Relaxed structures from a DFT study of one triplet O2 molecule in hydrogenated amorphous carbon (a-C:H) with 36% H (modelled as C96H54)

They can include metastable forms, forms that only their symmetry keeps from distorting, and reference structures, such as a clean host or a free molecule. Many lattices were held, and may come from another functional. Learned potentials proposed many of the starting structures, and made any amorphous part.

A cell of the film with one added O2 (96 C, 54 H and 2 O atoms, net moment 2 μB), relaxed in r2SCAN+rVV10:
152
Lattice="10.5787 -0.1327 0.0461 -0.1333 10.3757 0.0288 0.0463 0.0286 10.0844" pbc="T T T"
C 0.357 3.874 0.135
C 8.725 4.695 0.093
C 3.634 1.181 0.189
C 3.988 6.957 0.183
H 6.375 7.853 0.324
H 5.556 3.574 0.444
H 4.892 6.377 0.382
C 10.21 1.022 0.505
C 2.882 3.528 0.528
C 1.475 6.804 0.469
C 8.512 9.34 0.533
C 2.789 6.051 0.634
C -0.008 6.376 0.637
C 7.981 2.492 0.65
C 1.44 3.029 0.659
H 5.598 0.615 0.774
C 1.216 1.684 0.788
C 7.624 3.955 0.833
C 10.083 4.804 0.82
C 2.484 0.876 0.934
H 7.122 1.864 0.91
C 4.038 8.312 0.916
C 2.605 8.828 0.928
C 9.616 10.023 0.955
H 8.349 8.399 1.056
H 0.611 8.571 1.06
C 9.228 1.932 1.369
C 1.47 7.984 1.39
H 10.173 6.718 1.588
H 4.459 4.494 1.657
H 2.974 5.791 1.657
H 9.798 2.723 1.843
H 10.124 9.633 1.832
C 2.402 10.041 1.764
H 4.41 2.769 1.883
C 3.782 3.666 1.876
H 7.464 4.309 1.86
H 9.956 4.599 1.894
H 4.526 8.281 1.895
H 8.878 1.314 2.204
H 9.014 8.401 2.676
H 1.168 5.446 2.831
C 1.228 7.699 2.887
H 0.167 7.819 3.075
C 2.227 9.929 3.108
C 1.677 6.338 3.185
C 3.404 3.815 3.344
H 6.525 7.975 3.284
O 5.777 0.702 3.355
H 7.317 6.405 3.374
H 2.212 0.474 3.646
C 8.639 8.106 3.639
C 2.864 6.289 3.785
C 7.322 7.42 3.805
H 3.492 2.88 3.902
H 4.165 8.064 3.916
C 2.005 8.603 3.867
C 3.349 4.922 4.114
O 6.004 1.572 4.195
H 9.491 5.452 4.399
C 3.229 7.697 4.358
H 9.807 2.875 4.473
H 5.142 6.082 4.573
H 8.091 3.17 4.71
C 9.226 8.411 4.798
H 5.569 8.895 5.088
C 10.347 9.315 5.12
C 9.085 3.349 5.153
C 1.184 8.919 5.208
C 9.314 4.846 5.288
H 1.494 5.41 5.331
C 7.124 7.405 5.335
H 0.545 6.886 5.445
C 3.561 4.988 5.606
C 4.865 5.901 5.617
H 7.057 6.373 5.664
C 10.079 0.034 5.817
C 5.926 8.205 5.864
H 5.654 5.272 6.011
C 3.428 7.795 5.959
C 8.387 7.986 5.962
C 2.078 9.827 5.998
H 4.516 3.041 6.061
C 2.223 5.519 6.123
C 0.971 7.604 6.147
C 0.477 1.157 6.199
C 1.782 0.784 6.283
C 4.817 7.248 6.34
C 8.717 0.131 6.387
C 3.221 9.219 6.414
H 5.589 0.508 6.521
H 0.764 3.257 6.478
C 3.935 3.862 6.475
C 9.181 5.363 6.523
H 2.51 1.508 6.646
C 9.189 2.787 6.59
H 6.732 3.848 6.597
C 2.315 6.938 6.646
C 7.88 9.336 6.627
H 7.314 1.687 6.769
C 0.063 2.483 6.82
H 1.826 4.891 6.92
C 9.142 6.919 6.9
C 8.359 1.497 7.003
C 6.43 9.049 7.093
H 5.721 2.268 7.179
C 10.476 7.649 7.272
H 10.208 8.712 7.329
C 8.721 4.129 7.44
C 5.437 10.217 7.421
C 7.192 4.167 7.536
C 3.969 9.769 7.583
H 6.9 5.205 7.7
H 3.589 0.326 7.82
C 3.768 3.992 7.817
H 8.577 6.9 7.821
C 5.16 7.076 7.88
H 5.444 6.036 8.043
C 2.72 6.677 8.196
C 0.264 2.305 8.325
C 5.644 2.255 8.264
H 7.238 7.425 8.27
C 6.332 8.019 8.254
H 1.312 2.051 8.501
H 10.269 0.088 8.626
C 8.465 1.353 8.585
C 4.317 2.885 8.626
C 3.055 5.097 8.564
C 0.32 7.415 8.594
C 5.89 0.767 8.682
C 6.768 3.279 8.739
C 3.97 7.366 8.718
C 3.766 8.873 8.815
C 9.073 3.842 8.912
C 7.358 0.437 9.034
C 9.968 1.071 9.011
C 10.442 3.369 9.119
C 1.693 7.415 9.124
H 1.71 9.694 9.138
C 8.099 2.647 9.208
C 2.362 8.871 9.447
H 8.978 7.117 9.486
C 10.033 6.94 9.582
C 6.24 8.675 9.67
C 3.675 2.54 9.768
H 6.143 5.116 9.811
C 7.404 9.674 9.766
C 2.916 4.877 9.889
H 8.352 5.69 9.937
C 4.775 9.235 9.944
C 4.985 0.381 10.018
C 6.43 4.083 10.026
